Relaxed crystal structures

RhTl2 (I4/mcm), relaxed in r2SCAN:
{"group": "I4/mcm", "cell": {"a": 6.614, "c": 5.917}, "sites": [["Rh", "4a", 0, 0, 0.25], ["Tl", "8h", 0.1763, 0.6763, 0]]}

Rh2Tl3 (I4/mcm), relaxed in r2SCAN:
{"group": "I4/mcm", "cell": {"a": 6.605, "c": 18.722}, "sites": [["Rh", "4a", 0, 0, 0.25], ["Rh", "4b", 0, 0.5, 0.25], ["Rh", "8f", 0, 0, 0.0799], ["Tl", "8h", 0.1688, 0.6688, 0], ["Tl", "16l", 0.2587, 0.7587, 0.1618]]}

Pd2ZnTl (I4/mcm), relaxed in r2SCAN:
{"group": "I4/mcm", "cell": {"a": 5.948, "c": 7.473}, "sites": [["Tl", "4a", 0, 0, 0.25], ["Zn", "4b", 0, 0.5, 0.25], ["Pd", "8h", 0.2199, 0.7199, 0]]}

Pd2CdTl (P4/mmm), relaxed in r2SCAN:
{"group": "P4/mmm", "cell": {"a": 4.608, "c": 3.356}, "sites": [["Pd", "2e", 0, 0.5, 0.5], ["Cd", "1a", 0, 0, 0], ["Tl", "1c", 0.5, 0.5, 0]]}

Rh3Tl4Pb2 (I4/mcm), relaxed in r2SCAN:
{"group": "I4/mcm", "cell": {"a": 6.659, "c": 17.637}, "sites": [["Rh", "4a", 0, 0, 0.25], ["Rh", "8f", 0, 0, 0.081], ["Pb", "8h", 0.1643, 0.6643, 0], ["Tl", "16l", 0.3255, 0.8255, 0.1673]]}

Rh3Tl4Bi2 (I4/mcm), relaxed in r2SCAN:
{"group": "I4/mcm", "cell": {"a": 6.697, "c": 17.716}, "sites": [["Rh", "4a", 0, 0, 0.25], ["Rh", "8f", 0, 0, 0.0808], ["Bi", "8h", 0.1657, 0.6657, 0], ["Tl", "16l", 0.3266, 0.8266, 0.1678]]}

Rh3Tl4In2 (I4/mcm), relaxed in r2SCAN:
{"group": "I4/mcm", "cell": {"a": 6.557, "c": 17.889}, "sites": [["Rh", "4a", 0, 0, 0.25], ["Rh", "8f", 0, 0, 0.0808], ["In", "8h", 0.2299, 0.7299, 0], ["Tl", "16l", 0.3275, 0.8275, 0.1679]]}

Rh3Hg4Tl2 (I4/mcm), relaxed in r2SCAN:
{"group": "I4/mcm", "cell": {"a": 6.513, "c": 18.159}, "sites": [["Rh", "4a", 0, 0, 0.25], ["Rh", "8f", 0, 0, 0.0828], ["Tl", "8h", 0.1851, 0.6851, 0], ["Hg", "16l", 0.253, 0.753, 0.1677]]}

Rh2Cd2Tl (P4/mmm), relaxed in r2SCAN:
{"group": "P4/mmm", "cell": {"a": 4.568, "c": 9.339}, "sites": [["Rh", "1a", 0, 0, 0], ["Rh", "1c", 0.5, 0.5, 0], ["Rh", "2g", 0, 0, 0.3389], ["Cd", "4i", 0, 0.5, 0.1676], ["Tl", "2e", 0, 0.5, 0.5]]}

Rh3PdHg4Tl2 (I4/mcm), relaxed in r2SCAN:
{"group": "I4/mcm", "cell": {"a": 6.491, "c": 18.697}, "sites": [["Rh", "4a", 0, 0, 0.25], ["Pd", "4b", 0, 0.5, 0.25], ["Rh", "8f", 0, 0, 0.0799], ["Tl", "8h", 0.184, 0.684, 0], ["Hg", "16l", 0.2509, 0.7509, 0.163]]}
